Relaxed structures from a DFT study of interstitial H in amorphous Ga2O3

They can include metastable forms and reference structures, such as a clean host or a free molecule. Learned potentials proposed many of the starting structures, and made any amorphous part.

A periodic cell (Ga72HO108, charge +1), relaxed in r2SCAN:
181
Lattice="12.8044 0 0 0 12.8044 0 0 0 12.8044" pbc="T T T"
Ga 0.4 2.869 0.06
O 8.501 9.311 0.12
O 0.123 11.716 0.086
Ga 2.861 7.742 0.169
O 10.257 12.074 0.194
O 6.262 1.333 0.321
Ga 8.014 1.944 0.271
O 11.469 2.042 0.436
Ga 1.818 12.621 0.502
O 5.406 11.177 0.554
O 4.268 6.457 0.667
O 11.792 8.737 0.652
Ga 11.673 0.228 0.817
O 3.696 2.505 0.844
Ga 8.739 11.102 0.8
O 4.017 8.953 1.026
Ga 9.95 8.6 1.085
Ga 7.241 5.037 1.159
Ga 12.567 7.129 1.17
O 2.43 10.973 1.291
O 1.539 7.454 1.401
Ga 5.331 2.298 1.651
O 0.926 3.321 1.78
O 6.808 6.711 1.779
Ga 5.073 7.645 1.925
O 8.514 1.719 2.032
O 5.869 4.074 2.027
O 1.977 0.699 2.124
O 7.508 11.756 2.123
O 9.772 10.198 2.164
O 8.833 4.705 2.328
Ga 5.968 10.782 2.274
O 11.75 5.869 2.39
Ga 2.432 2.458 2.548
O 12.11 0.203 2.615
O 6.298 9.021 2.642
O 9.451 7.637 2.71
Ga 0.33 4.68 2.799
Ga 7.636 7.799 2.982
Ga 2.944 10.625 2.967
O 5.738 1.227 3.095
Ga 10.046 5.938 3.088
Ga 7.604 0.497 3.247
Ga 9.022 3.086 3.177
Ga 4.686 4.871 3.274
Ga 1.651 7.718 3.307
O 4.588 11.408 3.35
O 3.477 3.596 3.445
O 12.767 8.395 3.378
O 1.59 5.874 3.478
O 4.606 6.731 3.566
Ga 0.925 0.271 3.697
O 3.035 8.901 3.669
O 9.379 12.622 3.831
Ga 9.592 10.77 3.864
Ga 10.952 0.737 3.957
O 10.534 2.536 4.112
O 1.751 11.439 4.136
O 1.885 1.693 4.42
O 0.224 3.874 4.418
Ga 4.982 0.021 4.533
O 7.825 2.4 4.502
O 7.436 7.225 4.738
O 5.783 4.455 4.816
O 10.032 5.206 4.754
O 6.796 12.483 4.774
Ga 12.225 9.21 4.859
O 8.244 10.143 5.042
O 11.001 10.607 5.04
O 12.327 0.323 5.122
Ga 3.943 8.021 5.128
Ga 1.251 5.59 5.286
Ga 6.094 2.725 5.361
Ga 11.525 3.82 5.49
O 5.534 9.248 5.528
O 4.771 1.516 5.642
Ga 6.301 5.99 5.621
O 2.102 7.265 5.61
Ga 7.284 8.753 5.812
Ga 1.579 2.676 5.936
Ga 2.115 10.9 5.868
O 10.93 8.279 5.95
Ga 8.755 2.128 6.131
O 12.384 5.597 6.093
O 0.747 9.574 6.074
Ga 7.75 11.703 6.141
O 3.925 11.915 6.123
O 2.237 4.432 6.301
Ga 9.178 5.165 6.381
O 4.862 6.837 6.362
O 8.915 0.377 6.518
O 3.213 9.437 6.516
O 9.921 3.454 6.601
O 12.643 2.8 6.718
Ga 12.313 12.463 6.807
O 7.52 5.621 6.944
Ga 10.476 9.85 6.89
Ga 4.867 10.284 6.935
O 7.161 2.731 6.957
Ga 11.591 6.937 6.986
O 1.315 12.08 7.089
Ga 1.689 8.338 7.241
Ga 3.968 0.687 7.255
O 2.581 1.91 7.38
O 6.318 11.371 7.362
O 7.742 8.315 7.543
O 8.96 10.888 7.485
O 10.161 6.03 7.689
O 11.747 10.947 7.676
O 11.185 0.704 7.874
Ga 2.574 5.135 7.977
Ga 4.625 7.312 8.135
O 0.064 7.656 8.089
O 2.817 6.952 8.245
Ga 9.558 12.628 8.269
O 5.412 0.931 8.413
Ga 11.993 2.313 8.374
O 3.982 4.024 8.428
Ga 6.856 2.054 8.641
Ga 7.64 6.697 8.65
O 4.979 9.055 8.576
O 10.375 9.112 8.714
Ga 1.681 11.438 8.795
Ga 8.523 9.469 8.932
O 1.898 9.566 8.903
O 3.22 12.42 8.96
O 7.979 0.579 9.069
Ga 2.322 2.628 9.097
O 5.79 6.272 9.149
Ga 6.505 12.165 9.095
O 1.458 4.322 9.234
O 0.689 1.687 9.316
O 10.745 3.259 9.299
Ga 10.233 5 9.274
O 8.424 5.238 9.501
Ga 11.471 10.595 9.513
Ga 5.248 4.479 9.594
O 7.14 10.486 9.779
O 6.665 3.34 9.944
Ga 12.338 7.718 9.856
O 9.935 11.612 9.881
O 8.189 7.935 10.019
O 0.303 11.704 9.981
O 11.214 6.29 10.206
Ga 5.736 9.414 10.3
Ga 2.76 9.051 10.428
Ga 3.824 0.306 10.559
O 3.425 2.144 10.554
O 0.996 6.732 10.58
H 1.98 6.89 10.575
Ga 0.186 0.596 10.726
O 5.584 12.599 10.691
O 11.217 0.922 10.799
O 12.108 9.327 10.752
Ga 0.745 4.922 10.954
O 4.154 10.133 10.952
Ga 7.877 4.43 11.116
O 3.393 7.399 11.126
O 4.621 4.728 11.311
Ga 9.607 12.74 11.345
Ga 10.711 2.659 11.388
O 12.354 3.586 11.36
O 9.773 4.356 11.525
O 9.015 1.714 11.598
O 6.049 8.2 11.634
Ga 5.148 6.508 11.817
Ga 7.926 7.768 11.869
Ga 3.499 3.389 12.035
Ga 10.711 5.867 11.995
O 7.064 5.952 12.015
O 1.806 9.274 12.049
O 7.978 12.038 12.141
O 3.148 12.294 12.052
O 1.093 1.234 12.219
O 1.869 4.138 12.186
Ga 0.08 9.914 12.404
Ga 6.242 12.456 12.38
O 12.39 5.878 12.653
O 7.54 3.666 12.786
O 9.542 7.04 12.752
Ga 3.741 10.564 12.774

A periodic cell (Ga72HO108, charge +1), relaxed in HSE06:
181
Lattice="12.8044 0 0 0 12.8044 0 0 0 12.8044" pbc="T T T"
Ga 0.405 2.858 0.056
O 8.5 9.306 0.112
O 0.125 11.706 0.104
Ga 2.858 7.756 0.183
O 10.26 12.071 0.2
O 6.275 1.342 0.323
Ga 8.02 1.958 0.282
O 11.484 2.031 0.434
Ga 1.819 12.615 0.498
O 5.417 11.191 0.554
O 4.264 6.468 0.667
O 11.782 8.741 0.658
Ga 11.678 0.222 0.822
O 3.708 2.501 0.829
Ga 8.742 11.093 0.795
O 4.025 8.958 1.026
Ga 9.94 8.59 1.078
Ga 7.247 5.029 1.175
Ga 12.567 7.14 1.173
O 2.454 10.983 1.296
O 1.538 7.459 1.412
Ga 5.327 2.294 1.657
O 0.934 3.341 1.77
O 6.801 6.698 1.783
Ga 5.071 7.642 1.928
O 8.509 1.722 2.043
O 5.878 4.065 2.033
O 1.961 0.705 2.116
O 7.513 11.745 2.12
O 9.751 10.181 2.168
O 8.835 4.697 2.347
Ga 5.972 10.775 2.268
O 11.751 5.872 2.385
Ga 2.419 2.459 2.544
O 12.106 0.209 2.621
O 6.303 9.014 2.627
O 9.438 7.618 2.694
Ga 0.328 4.687 2.797
Ga 7.631 7.787 2.977
Ga 2.953 10.626 2.973
O 5.744 1.202 3.078
Ga 10.053 5.932 3.089
Ga 7.605 0.483 3.236
Ga 9.016 3.079 3.194
Ga 4.693 4.865 3.276
Ga 1.648 7.717 3.316
O 3.512 3.563 3.414
O 12.771 8.395 3.394
O 4.6 11.4 3.352
O 1.585 5.874 3.484
O 4.6 6.722 3.557
Ga 0.921 0.269 3.695
O 3.033 8.9 3.67
O 9.381 12.617 3.831
Ga 9.585 10.766 3.864
Ga 10.951 0.733 3.964
O 10.525 2.526 4.122
O 1.77 11.45 4.141
O 1.853 1.71 4.407
O 0.205 3.892 4.413
Ga 5.001 0.02 4.525
O 7.815 2.417 4.517
O 7.423 7.235 4.734
O 5.774 4.459 4.828
O 10.042 5.215 4.759
O 6.807 12.485 4.771
Ga 12.222 9.205 4.872
O 8.24 10.149 5.049
O 10.987 10.587 5.039
O 12.322 0.298 5.121
Ga 3.936 8.027 5.131
Ga 1.243 5.592 5.288
Ga 6.093 2.736 5.381
Ga 11.52 3.825 5.491
O 5.527 9.25 5.532
O 4.784 1.508 5.636
Ga 6.302 5.995 5.621
O 2.099 7.267 5.607
Ga 7.277 8.76 5.807
Ga 1.573 2.676 5.937
Ga 2.114 10.901 5.871
O 10.941 8.281 5.973
Ga 8.745 2.135 6.138
O 12.388 5.6 6.106
O 0.751 9.574 6.074
Ga 7.751 11.71 6.145
O 3.928 11.915 6.13
O 2.227 4.429 6.297
Ga 9.191 5.173 6.384
O 4.867 6.849 6.352
O 8.906 0.388 6.527
O 3.211 9.44 6.516
O 9.915 3.458 6.593
O 12.639 2.797 6.709
Ga 12.313 12.458 6.812
O 7.532 5.633 6.93
Ga 10.47 9.854 6.894
Ga 4.866 10.288 6.932
O 7.155 2.732 6.97
Ga 11.599 6.937 7.001
O 1.31 12.068 7.096
Ga 3.975 0.685 7.25
Ga 1.69 8.339 7.243
O 2.587 1.907 7.372
O 6.317 11.375 7.361
O 7.736 8.316 7.534
O 8.958 10.899 7.484
O 10.173 6.023 7.693
O 11.741 10.946 7.676
O 11.185 0.702 7.87
Ga 2.583 5.125 7.97
Ga 4.622 7.319 8.124
O 0.066 7.667 8.1
O 2.822 6.941 8.226
Ga 9.555 12.631 8.27
O 5.41 0.928 8.414
Ga 11.989 2.312 8.365
O 3.992 4.028 8.423
Ga 7.634 6.699 8.643
O 4.975 9.057 8.571
Ga 6.848 2.054 8.651
O 10.353 9.132 8.716
Ga 1.679 11.433 8.801
Ga 8.506 9.468 8.921
O 1.91 9.567 8.912
O 3.208 12.426 8.967
O 7.972 0.583 9.066
Ga 2.324 2.611 9.091
O 5.788 6.273 9.124
Ga 6.508 12.167 9.093
O 1.472 4.304 9.222
O 0.683 1.69 9.31
O 10.764 3.272 9.295
Ga 10.231 5.003 9.284
O 8.423 5.247 9.498
Ga 11.458 10.591 9.51
Ga 5.25 4.491 9.589
O 7.128 10.482 9.769
O 6.667 3.355 9.939
Ga 12.361 7.707 9.871
O 9.943 11.632 9.881
O 8.174 7.939 10.008
O 0.297 11.705 9.977
O 11.214 6.3 10.203
Ga 5.726 9.411 10.293
Ga 2.748 9.055 10.448
O 3.426 2.137 10.546
Ga 3.826 0.301 10.56
O 1.008 6.699 10.562
H 1.986 6.884 10.622
Ga 0.18 0.596 10.715
O 12.112 9.325 10.745
O 5.585 12.598 10.692
O 11.217 0.93 10.802
Ga 0.764 4.894 10.932
O 4.15 10.124 10.963
Ga 7.878 4.446 11.115
O 3.37 7.405 11.141
O 4.615 4.735 11.302
Ga 10.715 2.662 11.39
O 12.349 3.601 11.378
Ga 9.616 12.743 11.356
O 9.779 4.364 11.504
O 9.029 1.713 11.622
O 6.043 8.189 11.613
Ga 5.144 6.507 11.826
Ga 7.923 7.767 11.854
Ga 3.508 3.38 12.024
Ga 10.718 5.875 11.987
O 7.057 5.955 12.011
O 1.786 9.266 12.059
O 7.986 12.037 12.143
O 3.15 12.293 12.052
O 1.085 1.22 12.211
O 1.873 4.112 12.168
Ga 0.067 9.912 12.405
Ga 6.256 12.467 12.377
O 12.385 5.907 12.653
O 9.539 7.044 12.732
O 7.568 3.682 12.79
Ga 3.759 10.575 12.781

A periodic cell (Ga72HO108, charge +1), relaxed in r2SCAN:
181
Lattice="12.8044 0 0 0 12.8044 0 0 0 12.8044" pbc="T T T"
Ga 0.531 2.888 0.001
O 9.433 7.099 0.011
O 0.13 11.76 0.043
O 8.459 9.382 0.099
Ga 7.928 1.895 0.245
O 10.254 12.099 0.185
O 6.168 1.332 0.318
Ga 2.861 7.585 0.28
O 11.598 2.056 0.442
Ga 1.846 12.614 0.446
O 5.319 11.07 0.457
O 3.674 2.445 0.723
O 4.338 6.345 0.718
O 11.748 8.784 0.706
Ga 11.68 0.236 0.819
Ga 8.709 11.153 0.781
O 3.987 8.861 1.038
Ga 7.279 5.036 1.133
Ga 9.892 8.643 1.1
Ga 12.521 7.18 1.255
O 2.437 10.976 1.264
O 1.523 7.331 1.478
Ga 5.229 2.33 1.722
O 1.06 3.445 1.679
O 6.845 6.7 1.797
Ga 5.105 7.6 1.931
O 8.473 1.682 2.008
O 5.939 4.069 2.018
O 1.895 0.711 2.07
O 7.424 11.745 2.064
O 9.721 10.223 2.16
Ga 5.897 10.741 2.193
O 8.848 4.686 2.314
O 11.726 5.854 2.424
Ga 2.405 2.433 2.529
O 12.072 0.174 2.628
O 6.284 9.004 2.637
Ga 0.294 4.66 2.787
O 9.458 7.65 2.75
Ga 2.927 10.596 2.938
Ga 7.639 7.802 3.008
O 5.701 1.136 3.052
Ga 10.02 5.926 3.112
Ga 7.547 0.459 3.21
Ga 8.949 3.055 3.154
O 3.783 3.322 3.241
Ga 4.736 4.848 3.248
O 4.567 11.37 3.331
Ga 1.668 7.635 3.38
O 12.767 8.307 3.386
O 1.618 5.765 3.506
O 4.58 6.692 3.553
Ga 0.895 0.255 3.678
O 3.019 8.881 3.67
O 9.334 12.591 3.809
Ga 9.573 10.749 3.873
Ga 10.911 0.689 3.971
O 1.737 11.434 4.105
O 10.42 2.466 4.161
O 0.134 3.74 4.33
O 1.884 1.685 4.389
Ga 4.976 0.004 4.513
O 7.754 2.399 4.486
O 5.757 4.45 4.831
O 9.978 5.155 4.768
O 7.422 7.215 4.757
Ga 12.201 9.188 4.833
O 6.786 12.457 4.767
O 11.004 10.603 5.02
O 12.319 0.335 5.129
Ga 3.966 8.059 5.122
O 8.254 10.125 5.068
Ga 1.238 5.573 5.3
Ga 6.064 2.74 5.435
Ga 11.483 3.779 5.447
O 5.547 9.26 5.516
Ga 6.302 5.967 5.646
O 2.081 7.244 5.586
O 4.764 1.497 5.651
Ga 7.287 8.74 5.833
Ga 2.098 10.882 5.837
Ga 1.558 2.623 5.935
O 10.886 8.27 5.919
O 12.353 5.553 6.002
O 0.734 9.556 6.031
Ga 8.769 2.092 6.053
Ga 7.745 11.694 6.136
O 3.918 11.913 6.101
O 2.289 4.365 6.168
O 4.862 6.851 6.333
Ga 9.156 5.095 6.418
O 8.933 0.348 6.495
O 3.205 9.429 6.483
O 9.934 3.397 6.626
O 12.646 2.822 6.722
Ga 12.323 12.452 6.81
Ga 11.567 6.896 6.908
Ga 10.47 9.825 6.904
Ga 4.862 10.311 6.908
O 7.205 2.697 6.953
O 7.515 5.61 6.97
O 1.321 12.051 7.084
Ga 1.662 8.319 7.235
Ga 3.979 0.679 7.264
O 2.604 1.953 7.411
O 6.324 11.387 7.354
O 8.956 10.872 7.514
O 7.787 8.315 7.554
Ga 2.988 5.08 7.706
O 10.177 5.986 7.673
O 11.728 10.949 7.667
O 11.188 0.7 7.88
O 4.543 4.173 7.948
O 0.009 7.637 8.003
Ga 4.681 7.375 8.106
O 2.899 6.908 8.185
Ga 11.911 2.341 8.348
Ga 9.55 12.62 8.256
O 5.417 0.918 8.439
O 5.035 9.111 8.486
Ga 6.877 2.03 8.63
Ga 7.679 6.732 8.673
O 10.399 9.121 8.743
Ga 1.724 11.341 8.784
O 1.838 9.485 8.869
O 3.231 12.383 8.9
Ga 8.518 9.48 8.97
O 7.981 0.552 9.075
Ga 2.251 2.612 9.126
Ga 6.509 12.133 9.104
O 2.024 4.47 9.203
O 5.844 6.385 9.179
Ga 10.243 5.041 9.312
O 0.613 1.831 9.354
O 10.771 3.307 9.367
Ga 5.424 4.522 9.453
O 8.423 5.244 9.504
Ga 11.478 10.657 9.522
Ga 12.21 7.799 9.773
O 7.088 10.447 9.813
O 6.744 3.313 9.936
O 9.943 11.661 9.894
O 0.325 11.756 9.912
O 8.241 7.947 10.05
O 11.053 6.446 10.201
Ga 5.597 9.412 10.284
O 1.025 7.177 10.432
Ga 3.811 0.268 10.507
O 3.465 2.12 10.461
Ga 2.361 8.623 10.462
Ga 0.201 0.606 10.707
Ga 1.942 5.615 10.73
O 5.529 12.466 10.689
O 11.248 0.986 10.829
O 12.078 9.41 10.77
O 3.895 9.782 10.888
Ga 7.918 4.413 11.123
O 4.678 4.683 11.148
Ga 9.615 -0.001 11.345
O 3.302 7.023 11.255
O 12.408 3.743 11.447
Ga 10.745 2.723 11.465
O 9.057 1.773 11.634
O 9.812 4.431 11.556
O 5.991 8.168 11.601
H 12.416 4.662 11.838
Ga 5.175 6.427 11.83
Ga 3.59 3.35 11.947
Ga 7.866 7.824 11.874
O 3.08 12.185 11.935
O 2.029 4.306 12.018
O 7.074 5.942 12.025
Ga 10.635 6.047 11.979
O 1.206 1.286 12.125
O 1.762 9.197 12.178
O 7.951 12.172 12.168
Ga 0.049 9.914 12.433
Ga 6.168 12.436 12.404
O 12.298 6.021 12.657
Ga 3.615 10.409 12.665
O 7.554 3.648 12.771

A periodic cell (Ga72HO108, charge +1), relaxed in HSE06:
181
Lattice="12.8044 0 0 0 12.8044 0 0 0 12.8044" pbc="T T T"
O 8.43 9.345 0.111
O 10.291 11.831 0.123
Ga 7.928 1.907 0.21
Ga 2.87 7.597 0.244
O 0.172 11.572 0.161
O 6.156 1.375 0.283
Ga 0.132 2.409 0.435
O 5.371 11.084 0.457
Ga 1.834 12.551 0.465
O 3.632 2.466 0.736
O 4.326 6.356 0.687
O 11.741 8.692 0.672
Ga 8.675 11.095 0.78
O 11.477 1.564 1.05
O 4.011 8.854 1.016
Ga 7.29 5.001 1.134
Ga 12.533 7.081 1.141
Ga 9.892 8.612 1.081
Ga 11.662 12.568 1.069
O 2.543 10.996 1.301
O 1.506 7.343 1.431
Ga 5.218 2.321 1.686
O 1.038 3.415 1.683
O 6.849 6.665 1.766
Ga 5.104 7.579 1.915
O 8.426 1.673 1.979
O 5.925 4.05 1.982
O 1.746 0.723 2.058
O 7.443 11.706 2.098
O 9.709 10.174 2.179
Ga 5.913 10.72 2.198
O 8.877 4.638 2.296
O 11.761 5.823 2.368
Ga 2.407 2.412 2.505
O 6.298 8.975 2.603
O 9.456 7.588 2.692
Ga 0.345 4.665 2.792
O 12.073 12.467 2.866
O 5.691 1.127 3.025
Ga 7.646 7.771 2.963
Ga 2.974 10.588 2.977
Ga 9.006 2.997 3.116
Ga 10.051 5.886 3.059
Ga 7.547 0.454 3.193
O 3.751 3.335 3.24
Ga 4.737 4.829 3.226
Ga 1.633 7.679 3.319
O 12.769 8.377 3.419
O 4.615 11.353 3.363
O 1.618 5.818 3.494
O 4.611 6.666 3.532
O 3.033 8.855 3.644
Ga 0.906 0.202 3.733
O 9.34 12.6 3.79
Ga 9.582 10.762 3.875
Ga 10.95 0.636 3.993
O 10.468 2.427 4.131
O 1.823 11.44 4.154
O 0.168 3.756 4.331
O 1.894 1.668 4.375
Ga 4.999 0.017 4.515
O 7.786 2.408 4.465
O 10.021 5.149 4.728
O 7.423 7.24 4.72
O 5.771 4.447 4.801
O 6.806 12.505 4.782
Ga 12.218 9.255 4.861
Ga 3.94 8.064 5.128
O 8.256 10.16 5.076
O 10.989 10.643 5.061
O 12.349 0.426 5.207
Ga 1.258 5.621 5.289
Ga 6.088 2.741 5.402
Ga 11.498 3.801 5.418
O 5.542 9.266 5.512
O 4.778 1.509 5.639
Ga 6.293 5.987 5.583
O 2.093 7.275 5.603
Ga 7.286 8.761 5.794
Ga 1.57 2.656 5.887
O 10.901 8.323 5.931
Ga 2.127 10.912 5.892
Ga 8.78 2.099 6.034
O 12.369 5.592 5.958
O 2.306 4.394 6.124
O 0.749 9.605 6.061
Ga 7.761 11.723 6.144
O 3.93 11.931 6.138
O 4.865 6.859 6.309
Ga 9.163 5.109 6.361
O 8.972 0.365 6.491
O 3.223 9.442 6.484
O 9.941 3.412 6.591
O 12.673 2.887 6.703
O 7.214 2.701 6.924
O 7.525 5.639 6.889
Ga 11.583 6.925 6.866
Ga 10.47 9.87 6.918
Ga 4.883 10.322 6.905
Ga 12.333 12.486 6.853
O 1.325 12.075 7.122
Ga 1.672 8.349 7.235
Ga 3.972 0.712 7.263
O 2.589 1.977 7.395
O 6.332 11.41 7.355
O 7.775 8.338 7.519
O 8.953 10.909 7.531
O 10.192 5.999 7.602
Ga 2.985 5.096 7.672
O 11.718 10.995 7.696
O 11.2 0.746 7.926
O 4.507 4.156 7.966
O 0.017 7.663 7.969
Ga 4.679 7.391 8.08
O 2.908 6.918 8.168
Ga 11.962 2.381 8.298
Ga 9.546 12.656 8.27
O 5.403 0.948 8.434
O 5.042 9.12 8.48
Ga 6.857 2.059 8.601
Ga 7.642 6.752 8.612
O 10.378 9.178 8.754
Ga 1.722 11.384 8.824
O 1.86 9.532 8.871
Ga 8.494 9.491 8.943
O 3.209 12.444 8.939
O 7.962 0.588 9.038
Ga 2.263 2.655 9.11
O 1.988 4.505 9.142
O 5.829 6.382 9.13
Ga 6.505 12.166 9.099
O 10.88 3.409 9.338
Ga 10.207 5.121 9.256
O 0.611 1.9 9.375
O 8.388 5.259 9.404
Ga 5.38 4.531 9.461
Ga 11.46 10.697 9.544
Ga 12.24 7.839 9.729
O 7.085 10.476 9.809
O 6.735 3.344 9.904
O 0.315 11.809 9.94
O 9.97 11.752 9.914
O 8.209 7.954 10.008
O 11.057 6.506 10.122
Ga 5.605 9.426 10.273
O 1.05 7.253 10.394
Ga 3.808 0.314 10.539
O 3.397 2.153 10.502
Ga 2.403 8.676 10.452
Ga 1.964 5.697 10.649
Ga 0.207 0.671 10.706
O 12.094 9.424 10.743
O 5.539 12.519 10.689
O 3.921 9.839 10.888
O 11.278 1.052 10.963
Ga 7.867 4.47 11.064
Ga 10.639 2.811 11.188
O 4.672 4.687 11.155
O 3.34 7.09 11.202
Ga 9.695 0.011 11.431
O 9.773 4.51 11.383
O 9.075 1.789 11.606
O 5.99 8.176 11.573
Ga 5.16 6.435 11.804
Ga 7.852 7.817 11.835
Ga 10.635 6.082 11.881
Ga 3.446 3.425 11.981
O 12.21 3.498 11.956
O 2.009 4.501 11.967
O 7.055 5.955 11.975
O 3.107 12.209 11.967
O 1.113 1.202 12.22
H 12.382 4.462 12.171
O 1.796 9.183 12.18
O 7.98 12.275 12.256
Ga 0.061 9.808 12.422
Ga 6.176 12.47 12.398
O 12.285 5.963 12.551
O 7.628 3.677 12.733
O 9.435 7.101 12.745
Ga 3.672 10.426 12.678

A periodic cell (Ga72HO108, charge +1), relaxed in r2SCAN:
181
Lattice="12.8044 0 0 0 12.8044 0 0 0 12.8044" pbc="T T T"
O 8.502 9.362 0.067
O 0.121 11.837 0.096
Ga 7.996 1.904 0.214
H 1.624 8.934 0.194
O 10.302 12.102 0.18
O 6.234 1.294 0.307
O 11.535 2.146 0.407
Ga 3.043 7.229 0.407
O 5.407 11.037 0.482
Ga 1.876 12.625 0.476
O 11.741 8.864 0.722
Ga 11.685 0.343 0.812
O 3.716 2.523 0.839
Ga 8.742 11.154 0.772
O 4.509 6.195 0.858
O 4.031 8.75 0.99
Ga 7.294 5.031 1.145
Ga 9.904 8.623 1.078
Ga 12.561 7.278 1.276
O 2.477 10.921 1.257
O 1.573 7.604 1.409
Ga 5.36 2.309 1.636
O 0.978 3.346 1.735
O 6.916 6.712 1.834
O 8.518 1.71 1.983
Ga 5.198 7.639 1.987
O 2.017 0.69 2.114
O 5.963 4.045 2.058
O 7.465 11.812 2.071
O 9.681 10.214 2.162
Ga 5.971 10.781 2.239
O 8.894 4.688 2.279
O 11.758 5.873 2.348
Ga 2.465 2.47 2.523
O 12.117 0.267 2.616
Ga 0.343 4.689 2.749
O 9.517 7.657 2.739
O 6.362 9.043 2.664
Ga 7.713 7.825 3.033
Ga 2.951 10.656 2.962
O 5.737 1.278 3.124
Ga 9.052 3.066 3.127
Ga 10.067 5.929 3.073
Ga 7.597 0.524 3.234
Ga 4.731 4.884 3.225
O 12.755 8.362 3.343
O 4.601 11.436 3.309
O 3.49 3.637 3.413
O 1.604 5.891 3.419
Ga 1.672 7.745 3.427
O 4.653 6.746 3.602
Ga 0.935 0.302 3.686
O 3.06 8.943 3.685
O 9.373 12.638 3.806
Ga 9.548 10.789 3.861
Ga 10.961 0.724 3.987
O 10.548 2.531 4.104
O 1.754 11.463 4.125
O 1.889 1.726 4.407
O 0.229 3.903 4.379
Ga 4.976 0.012 4.546
O 7.847 2.391 4.455
O 10.021 5.197 4.741
O 5.795 4.447 4.793
O 7.447 7.238 4.768
Ga 12.169 9.202 4.82
O 6.797 12.492 4.765
O 10.974 10.613 5
O 12.351 0.309 5.138
Ga 3.965 8.031 5.13
O 8.224 10.149 5.054
Ga 1.252 5.567 5.24
Ga 6.085 2.697 5.281
Ga 11.527 3.828 5.459
O 2.091 7.278 5.538
O 5.505 9.263 5.531
O 4.755 1.509 5.645
Ga 6.303 5.976 5.609
Ga 7.255 8.764 5.829
O 10.872 8.287 5.909
Ga 2.084 10.896 5.861
Ga 1.604 2.684 5.951
O 12.376 5.618 6.037
O 0.718 9.555 6.008
Ga 8.755 2.133 6.096
Ga 7.732 11.719 6.148
O 3.913 11.917 6.104
O 2.231 4.457 6.314
Ga 9.172 5.148 6.376
O 4.865 6.828 6.35
O 8.94 0.381 6.486
O 3.171 9.453 6.542
O 9.927 3.445 6.594
O 12.651 2.825 6.699
Ga 12.355 12.487 6.845
O 7.142 2.696 6.899
O 7.514 5.601 6.943
Ga 11.563 6.943 6.932
Ga 10.428 9.859 6.866
Ga 4.837 10.296 6.947
O 1.325 12.005 7.158
Ga 3.944 0.675 7.269
Ga 1.647 8.367 7.264
O 2.574 1.921 7.402
O 6.293 11.391 7.356
O 7.72 8.304 7.545
O 8.919 10.905 7.494
O 11.699 10.969 7.637
O 10.155 6.029 7.671
O 11.205 0.734 7.888
Ga 2.551 5.191 7.992
O 12.802 7.685 8.037
Ga 4.649 7.325 8.111
O 2.833 6.999 8.231
Ga 9.548 12.661 8.242
O 5.37 0.931 8.449
Ga 12.005 2.354 8.37
O 3.936 4.043 8.47
O 5.01 9.062 8.52
Ga 6.834 2.041 8.592
Ga 7.646 6.676 8.648
O 10.335 9.144 8.685
Ga 8.468 9.456 8.936
Ga 1.734 11.301 8.876
O 7.947 0.571 9.033
O 1.814 9.44 8.985
O 3.232 12.362 8.959
Ga 2.335 2.723 9.116
O 5.79 6.263 9.135
Ga 6.495 12.136 9.102
O 0.705 1.775 9.328
O 10.783 3.303 9.328
O 1.457 4.442 9.285
Ga 10.255 5.04 9.281
O 8.437 5.215 9.5
Ga 11.426 10.662 9.466
Ga 5.268 4.465 9.583
Ga 12.261 7.807 9.822
O 7.06 10.435 9.804
O 6.691 3.329 9.892
O 9.927 11.697 9.867
O 8.242 7.898 10.002
O 0.305 11.725 9.974
O 11.194 6.343 10.205
Ga 5.573 9.395 10.309
Ga 3.812 0.309 10.541
O 1.019 7.093 10.52
Ga 2.409 8.459 10.522
O 3.429 2.154 10.56
Ga 0.249 0.629 10.71
O 5.537 12.48 10.693
O 11.287 0.988 10.827
O 11.918 9.421 10.76
O 3.868 9.78 10.943
Ga 0.852 5.245 10.999
Ga 7.92 4.409 11.117
Ga 9.66 0.015 11.335
O 4.761 4.659 11.344
Ga 10.797 2.755 11.389
O 12.414 3.82 11.392
O 3.426 7.113 11.411
O 9.07 1.779 11.573
O 9.808 4.409 11.577
O 6.065 8.161 11.596
Ga 7.954 7.792 11.839
Ga 5.241 6.442 11.862
Ga 3.533 3.414 12.028
Ga 10.784 5.917 12.009
O 3.165 12.226 12.015
O 7.145 5.954 12.054
O 1.535 9.373 12.125
O 1.176 1.3 12.192
O 1.962 4.31 12.189
O 7.996 12.15 12.153
Ga 12.599 10.094 12.368
Ga 6.216 12.403 12.381
O 12.475 6.119 12.644
Ga 3.72 10.407 12.71
Ga 0.486 2.969 12.787
O 7.51 3.634 12.758
O 9.575 7.081 12.754
